Relaxed structures from a DFT study of Ni on Ti's site at the stacking fault on (001) in TiSi2 (Fddd)

They can include metastable forms and reference structures, such as a clean host or a free molecule. Learned potentials proposed many of the starting structures, and made any amorphous part.

A guest at one site (NiSi72Ti35), relaxed in r2SCAN:
108
Lattice="7.1151 4.1322 0 -7.1573 4.1322 0 -1.1788 -2.0661 25.6527" pbc="T T T"
Si 1.16 0.672 1.023
Ti -1.199 2.067 1.026
Ti 3.558 2.066 1.025
Si -3.561 3.458 1.023
Si 1.198 3.459 1.023
Si 5.955 3.457 1.023
Si -1.241 4.806 1.023
Si 3.516 4.806 1.023
Ti 1.157 6.199 1.023
Si 0.018 1.389 3.159
Si -2.419 2.739 3.161
Si 2.34 2.74 3.159
Ti -4.779 4.131 3.159
Ti -0.023 4.13 3.158
Ti 4.735 4.13 3.156
Si -2.381 5.523 3.16
Si 2.376 5.525 3.159
Si -0.06 6.871 3.159
Ti 0.002 -0.001 5.294
Si -2.358 1.387 5.29
Si 2.397 1.389 5.294
Si -4.799 2.738 5.291
Si -0.038 2.739 5.293
Si 4.715 2.739 5.29
Ti -2.399 4.131 5.296
Ti 2.359 4.132 5.293
Si 0 5.52 5.29
Si -1.231 0.675 7.432
Ti -3.577 2.061 7.413
Ti 1.178 2.063 7.418
Si -5.923 3.455 7.431
Si -1.167 3.456 7.433
Si 3.591 3.451 7.432
Si -3.631 4.806 7.434
Si 1.128 4.806 7.432
Ti -1.221 6.199 7.412
Si 1.142 0.679 9.568
Ti -1.187 2.071 9.59
Ti 3.551 2.059 9.592
Si -3.552 3.431 9.563
Si 1.225 3.448 9.566
Si 5.964 3.448 9.569
Si -1.241 4.827 9.562
Si 3.514 4.808 9.571
Ti 1.162 6.196 9.592
Si -2.413 2.775 11.706
Ti -4.781 4.113 11.688
Ti -0.012 4.144 11.687
Ti 4.739 4.128 11.713
Si 2.37 5.425 11.718
Si -2.38 5.485 11.706
Si -0.05 6.968 11.715
Si 0.041 1.327 11.755
Si 2.319 2.802 11.754
Si -1.201 3.445 13.839
Si -3.599 4.822 13.836
Si -1.25 0.687 13.872
Ti -3.58 2.07 13.882
Ni 1.173 2.073 13.857
Si -5.943 3.324 13.866
Si 3.604 3.45 13.875
Si 1.139 4.941 13.863
Ti -1.222 6.202 13.881
Ti -0.015 -0.001 16
Si -2.33 1.394 16.003
Si 2.39 1.421 15.956
Si -0.038 2.72 15.96
Si 4.684 2.746 16.003
Si -4.809 2.77 16.004
Ti -2.403 4.133 15.961
Ti 2.368 4.136 16
Si 0.006 5.501 16.001
Ti -2.379 0.001 18.14
Si -4.725 1.395 18.144
Si 0.041 1.401 18.141
Si -7.194 2.742 18.143
Si -2.429 2.75 18.134
Si 2.315 2.733 18.141
Ti -4.786 4.141 18.143
Ti -0.014 4.13 18.145
Si -2.372 5.52 18.133
Si -1.161 -0.671 20.274
Si -3.596 0.677 20.275
Si 1.157 0.674 20.28
Ti -5.959 2.067 20.266
Ti -1.204 2.067 20.272
Ti 3.559 2.066 20.273
Si -3.561 3.462 20.271
Si 1.199 3.462 20.28
Si -1.24 4.807 20.272
Si -1.216 0.677 22.407
Ti -3.576 2.068 22.408
Ti 1.18 2.068 22.415
Si -5.94 3.459 22.405
Si -1.179 3.461 22.406
Si 3.573 3.458 22.407
Si -3.621 4.806 22.407
Si 1.138 4.808 22.405
Ti -1.224 6.199 22.408
Ti -0.002 0 24.54
Si -2.359 1.393 24.543
Si 2.397 1.391 24.544
Si -4.797 2.74 24.543
Si -0.042 2.741 24.543
Si 4.717 2.741 24.543
Ti -2.401 4.132 24.542
Ti 2.356 4.132 24.539
Si -0.004 5.526 24.542

A guest at one site (NiSi72Ti35), relaxed in r2SCAN:
108
Lattice="7.1151 4.1322 0 -7.1573 4.1322 0 -1.1788 -2.0661 25.6527" pbc="T T T"
Si 1.161 0.674 1.02
Ti -1.199 2.066 1.021
Ti 3.559 2.067 1.021
Si -3.56 3.455 1.02
Si 1.197 3.457 1.019
Si 5.955 3.457 1.019
Si -1.24 4.807 1.019
Si 3.518 4.806 1.019
Ti 1.158 6.199 1.023
Ti -0.021 4.132 3.15
Si 0.017 1.391 3.154
Si -2.416 2.741 3.154
Si 2.341 2.739 3.154
Ti -4.779 4.13 3.151
Ti 4.736 4.13 3.151
Si -2.382 5.522 3.154
Si 2.375 5.522 3.155
Si -0.059 6.872 3.155
Ti 0.001 0 5.286
Si -2.36 1.388 5.285
Si 2.398 1.387 5.284
Si -4.796 2.74 5.285
Si -0.043 2.74 5.283
Si 4.717 2.74 5.285
Ti -2.399 4.132 5.288
Ti 2.358 4.131 5.287
Si -0.002 5.519 5.284
Si -1.23 0.672 7.423
Ti -3.58 2.063 7.409
Ti 1.177 2.064 7.404
Si -5.927 3.457 7.423
Si -1.168 3.456 7.422
Si 3.59 3.457 7.423
Si -3.633 4.803 7.425
Si 1.127 4.804 7.421
Ti -1.222 6.195 7.406
Si 1.151 0.689 9.56
Ti -1.199 2.066 9.576
Ti 3.559 2.065 9.583
Si -3.552 3.436 9.567
Si 1.207 3.437 9.564
Si 5.964 3.438 9.56
Si -1.246 4.82 9.565
Si 3.51 4.82 9.567
Ti 1.158 6.194 9.574
Si 0.017 1.308 11.71
Si -2.42 2.79 11.719
Si 2.338 2.799 11.713
Ti -4.787 4.134 11.702
Ti -0.02 4.131 11.705
Ti 4.745 4.126 11.702
Si -2.38 5.465 11.713
Si 2.378 5.472 11.721
Si -0.056 6.954 11.708
Si -1.169 0.741 13.901
Ti -3.58 2.07 13.92
Ti 1.174 2.083 13.883
Si -5.992 3.393 13.904
Si -1.189 3.375 13.863
Si 3.583 3.406 13.868
Si -3.63 4.862 13.866
Si 1.142 4.893 13.861
Ti -1.22 6.187 13.882
Ni -0.001 -0.002 16.022
Si -2.391 1.376 16.031
Si 2.461 1.409 16.005
Si 4.649 2.729 16.006
Si -4.772 2.763 16.031
Si -0.035 2.816 15.994
Ti -2.402 4.131 16
Ti 2.354 4.136 16
Si -0.011 5.459 15.994
Si -4.739 1.389 18.149
Si 0.041 1.374 18.092
Si -2.417 2.747 18.15
Si 2.292 2.718 18.144
Si -7.199 2.763 18.094
Ti -0.02 4.136 18.142
Si -2.334 5.552 18.144
Ti -2.382 -0.012 18.163
Ti -4.771 4.151 18.164
Si -1.143 -0.671 20.277
Si -3.597 0.679 20.287
Si 1.145 0.674 20.276
Ti -5.956 2.075 20.26
Ti -1.201 2.059 20.26
Ti 3.557 2.066 20.259
Si -3.558 3.458 20.287
Si 1.195 3.461 20.277
Si -1.236 4.81 20.277
Si -1.225 0.675 22.41
Ti -3.577 2.068 22.411
Ti 1.181 2.068 22.409
Si -5.932 3.459 22.409
Si -1.18 3.455 22.403
Si 3.579 3.457 22.405
Si -3.62 4.809 22.405
Si 1.138 4.811 22.403
Ti -1.22 6.199 22.41
Ti 0 -0.001 24.542
Si -2.36 1.393 24.542
Si 2.396 1.392 24.542
Si -4.798 2.74 24.541
Si -0.039 2.739 24.541
Si 4.72 2.741 24.542
Ti -2.398 4.133 24.538
Ti 2.356 4.131 24.537
Si 0 5.526 24.542

A guest at one site (NiSi72Ti35), relaxed in r2SCAN:
108
Lattice="7.1151 4.1322 0 -7.1573 4.1322 0 -1.1788 -2.0661 25.6527" pbc="T T T"
Si 1.162 0.676 1.019
Ti -1.198 2.067 1.019
Ti 3.558 2.066 1.024
Si -3.561 3.457 1.018
Si 1.199 3.456 1.017
Si 5.952 3.455 1.019
Si -1.243 4.806 1.018
Si 3.516 4.806 1.017
Ti 1.155 6.197 1.019
Ti -4.78 4.131 3.149
Ti 4.735 4.13 3.149
Si 0.017 1.391 3.154
Si -2.416 2.739 3.154
Si 2.34 2.741 3.153
Ti -0.022 4.13 3.151
Si -2.384 5.522 3.153
Si 2.372 5.523 3.153
Si -0.059 6.872 3.153
Ti 0 -0.001 5.286
Si -2.361 1.388 5.283
Si 2.397 1.388 5.284
Si -4.798 2.739 5.283
Si -0.04 2.741 5.284
Si 4.716 2.741 5.283
Ti -2.4 4.132 5.285
Ti 2.357 4.132 5.284
Si -0.003 5.52 5.283
Si -1.232 0.673 7.423
Ti -3.579 2.065 7.406
Ti 1.178 2.063 7.407
Si -5.925 3.457 7.422
Si -1.169 3.458 7.422
Si 3.589 3.458 7.421
Si -3.631 4.805 7.422
Si 1.128 4.804 7.422
Ti -1.223 6.197 7.404
Si 1.152 0.687 9.565
Ti -1.198 2.065 9.576
Ti 3.558 2.067 9.574
Si -3.55 3.442 9.565
Si 1.208 3.438 9.561
Si 5.967 3.439 9.562
Si -1.252 4.822 9.562
Si 3.51 4.822 9.562
Ti 1.16 6.196 9.575
Si 0.02 1.331 11.719
Si -2.418 2.801 11.718
Si 2.339 2.8 11.72
Ti -4.778 4.13 11.697
Ti -0.018 4.133 11.691
Ti 4.735 4.131 11.691
Si -2.38 5.464 11.719
Si 2.379 5.464 11.72
Si -0.06 6.932 11.717
Si -1.219 0.733 13.859
Ti -3.576 2.081 13.901
Ti 1.175 2.055 13.901
Si -5.943 3.38 13.868
Si -1.184 3.401 13.858
Si 3.56 3.393 13.873
Si -3.615 4.888 13.866
Si 1.153 4.872 13.87
Ti -1.222 6.201 13.904
Ti -0.011 -0.008 15.997
Si -2.363 1.366 16.005
Si 2.431 1.362 16.05
Si 4.68 2.736 16.016
Si -0.039 2.774 16.005
Ti -2.391 4.143 15.998
Ti 2.356 4.134 16.044
Si 0.035 5.535 16.015
Si -4.829 2.776 16.051
Si -0.003 1.405 18.12
Si -7.244 2.709 18.15
Si -2.394 2.733 18.12
Ni -4.78 4.135 18.145
Si -2.31 5.559 18.148
Ti -2.375 0.002 18.164
Si -4.739 1.352 18.176
Si 2.342 2.784 18.176
Ti -0.019 4.136 18.164
Si 1.172 0.646 20.227
Ti -1.201 2.065 20.244
Si -3.57 3.489 20.227
Si -1.119 -0.659 20.279
Si -3.581 0.684 20.287
Ti -5.972 2.068 20.284
Ti 3.572 2.063 20.283
Si 1.184 3.449 20.286
Si -1.28 4.793 20.277
Si -1.221 0.68 22.403
Ti -3.588 2.07 22.395
Ti 1.19 2.064 22.396
Si -5.925 3.47 22.405
Si -1.18 3.454 22.402
Si 3.576 3.458 22.418
Si -3.631 4.794 22.406
Si 1.136 4.807 22.417
Ti -1.221 6.198 22.394
Ti -0.002 -0.001 24.537
Si -2.36 1.396 24.536
Si 2.4 1.397 24.544
Si -4.801 2.733 24.544
Si -0.039 2.735 24.535
Si 4.72 2.737 24.54
Ti -2.399 4.131 24.537
Ti 2.356 4.131 24.537
Si -0.004 5.527 24.54

A guest at one site (NiSi72Ti35), relaxed in r2SCAN:
108
Lattice="7.1151 4.1322 0 -7.1573 4.1322 0 -1.1788 -2.0661 25.6527" pbc="T T T"
Si 1.156 0.675 1.028
Ti -1.2 2.065 1.002
Ti 3.549 2.067 1.007
Si -3.558 3.455 1.029
Si 1.211 3.468 1.016
Si 5.956 3.451 1.013
Si -1.243 4.811 1.014
Si 3.506 4.793 1.017
Ti 1.168 6.197 1.008
Si 0.014 1.393 3.148
Si -2.416 2.736 3.149
Ti -4.781 4.129 3.145
Ti -0.023 4.13 3.146
Ti 4.736 4.13 3.147
Si -2.385 5.526 3.146
Si -0.057 6.867 3.146
Si 2.338 2.733 3.154
Si 2.377 5.528 3.155
Ti -0.002 -0.002 5.279
Si -2.362 1.385 5.28
Si 2.398 1.386 5.278
Si -4.798 2.741 5.278
Si -0.038 2.742 5.279
Si 4.714 2.739 5.279
Ti -2.397 4.131 5.28
Ti 2.359 4.13 5.285
Si -0.001 5.519 5.278
Si -1.231 0.671 7.416
Ti -3.579 2.063 7.398
Ti 1.178 2.063 7.397
Si -5.928 3.457 7.415
Si -1.168 3.456 7.416
Si 3.59 3.455 7.416
Si -3.629 4.803 7.416
Si 1.126 4.804 7.416
Ti -1.222 6.195 7.399
Si 1.151 0.687 9.555
Ti -1.198 2.063 9.567
Ti 3.56 2.063 9.566
Si -3.551 3.437 9.556
Si 1.207 3.436 9.555
Si 5.967 3.437 9.556
Si -1.246 4.822 9.557
Si 3.51 4.821 9.556
Ti 1.159 6.197 9.565
Si 0.018 1.328 11.709
Si -2.416 2.799 11.709
Si 2.343 2.801 11.707
Ti -4.778 4.13 11.685
Ti -0.019 4.13 11.685
Ti 4.738 4.131 11.685
Si -2.381 5.464 11.709
Si 2.375 5.463 11.71
Si -0.056 6.933 11.708
Si -1.215 0.74 13.861
Ti -3.582 2.067 13.888
Ti 1.178 2.07 13.884
Si -5.942 3.398 13.864
Si -1.185 3.395 13.865
Si 3.57 3.395 13.861
Si -3.618 4.872 13.863
Si 1.14 4.871 13.862
Ti -1.22 6.203 13.888
Ti -0.003 0.001 16.005
Si -2.35 1.374 16.017
Si 2.411 1.374 16.012
Si -4.814 2.763 16.02
Si -0.054 2.766 16.012
Si 4.705 2.766 16.017
Ti -2.402 4.135 16.006
Ti 2.357 4.137 16.004
Si 0.012 5.51 16.02
Si -2.433 2.74 18.143
Si -2.369 5.53 18.142
Ti -2.377 0.004 18.188
Si -4.733 1.399 18.159
Si 0.049 1.4 18.156
Si -7.181 2.737 18.158
Si 2.308 2.739 18.156
Ti -4.774 4.146 18.186
Ti -0.024 4.126 18.186
Si -1.123 -0.649 20.29
Si -3.633 0.655 20.291
Si 1.138 0.704 20.337
Ti -5.958 2.067 20.322
Ti -1.208 2.054 20.279
Ti 3.564 2.081 20.28
Si 1.22 3.432 20.335
Si -3.568 3.452 20.282
Si -1.232 4.82 20.281
Si -1.271 0.645 22.415
Ti -3.578 2.071 22.417
Ni 1.177 2.069 22.424
Si -5.945 3.424 22.441
Si -1.215 3.472 22.387
Si 3.629 3.49 22.414
Si -3.583 4.797 22.388
Si 1.147 4.842 22.44
Ti -1.217 6.198 22.417
Ti -0.016 -0.001 24.548
Si -2.323 1.41 24.541
Si 2.385 1.422 24.497
Si -4.787 2.745 24.55
Si -0.028 2.711 24.498
Si 4.682 2.723 24.54
Ti -2.401 4.131 24.507
Ti 2.372 4.131 24.549
Si -0.012 5.518 24.55

A guest at one site (NiSi72Ti35), relaxed in r2SCAN:
108
Lattice="7.1151 4.1322 0 -7.1573 4.1322 0 -1.1788 -2.0661 25.6527" pbc="T T T"
Si 1.142 0.7 0.974
Ti -1.208 2.052 1.029
Ti 3.568 2.08 1.029
Si 1.216 3.431 0.972
Si -3.569 3.45 1.027
Si 5.989 3.479 1.016
Si -1.23 4.812 1.026
Si 3.484 4.784 1.017
Ti 1.158 6.198 0.988
Si 0.032 1.394 3.15
Si 2.326 2.733 3.149
Ti -4.777 4.139 3.134
Ti -0.025 4.122 3.134
Ti 4.735 4.129 3.128
Si 2.371 5.527 3.147
Si -0.056 6.868 3.146
Si -2.417 2.737 3.162
Si -2.382 5.524 3.161
Ti 0.001 -0.003 5.28
Si -2.358 1.382 5.275
Si 2.404 1.386 5.282
Si -4.801 2.742 5.274
Si -0.048 2.74 5.282
Si 4.715 2.743 5.276
Ti -2.4 4.131 5.279
Ti 2.358 4.131 5.279
Si 0 5.516 5.274
Si -1.228 0.672 7.416
Ti -3.58 2.062 7.395
Ti 1.178 2.062 7.4
Si -5.924 3.458 7.416
Si -1.169 3.457 7.414
Si 3.585 3.456 7.415
Si -3.632 4.803 7.415
Si 1.126 4.801 7.415
Ti -1.221 6.196 7.396
Si 1.153 0.688 9.555
Ti -1.198 2.063 9.563
Ti 3.558 2.065 9.564
Si -3.553 3.432 9.555
Si 1.208 3.437 9.553
Si 5.964 3.436 9.554
Si -1.245 4.823 9.554
Si 3.508 4.82 9.554
Ti 1.159 6.196 9.566
Si 0.019 1.331 11.708
Si -2.414 2.799 11.706
Si 2.342 2.801 11.707
Ti -4.778 4.129 11.682
Ti -0.02 4.131 11.681
Ti 4.737 4.13 11.683
Si -2.383 5.463 11.708
Si 2.375 5.46 11.71
Si -0.057 6.933 11.707
Si -1.218 0.739 13.859
Ti -3.58 2.069 13.885
Ti 1.177 2.069 13.887
Si -5.942 3.398 13.862
Si -1.185 3.398 13.86
Si 3.572 3.399 13.861
Si -3.618 4.868 13.86
Si 1.14 4.867 13.86
Ti -1.223 6.201 13.886
Ti -0.003 0.003 15.998
Si -2.349 1.378 16.014
Si 2.402 1.375 16.013
Si -4.809 2.762 16.015
Si -0.053 2.762 16.015
Si 4.71 2.765 16.013
Ti -2.404 4.134 16.004
Ti 2.357 4.135 16.004
Si 0.006 5.509 16.014
Si 0.035 1.402 18.149
Si -7.194 2.736 18.149
Ti -2.379 0.003 18.172
Si -4.727 1.4 18.158
Si -2.431 2.737 18.158
Si 2.328 2.738 18.155
Ti -4.778 4.135 18.173
Ti -0.02 4.136 18.172
Si -2.37 5.531 18.155
Si -1.146 -0.66 20.291
Si -3.599 0.685 20.295
Si 1.145 0.667 20.291
Ti -5.968 2.07 20.301
Ti -1.192 2.064 20.302
Ti 3.557 2.068 20.306
Si -3.557 3.452 20.294
Si 1.202 3.458 20.28
Si -1.243 4.812 20.279
Ti 1.197 2.068 22.413
Si -1.193 3.454 22.409
Si 3.612 3.477 22.42
Si -3.654 4.79 22.419
Si 1.152 4.815 22.41
Ti -1.235 6.202 22.413
Si -1.205 0.646 22.464
Ti -3.576 2.069 22.455
Si -5.949 3.489 22.463
Ni 0.004 -0.003 24.549
Si 2.451 1.423 24.546
Si 4.667 2.712 24.546
Si -0.033 2.777 24.52
Ti -2.398 4.128 24.545
Ti 2.355 4.136 24.544
Si -0.009 5.491 24.522
Si -2.394 1.403 24.573
Si -4.763 2.729 24.572
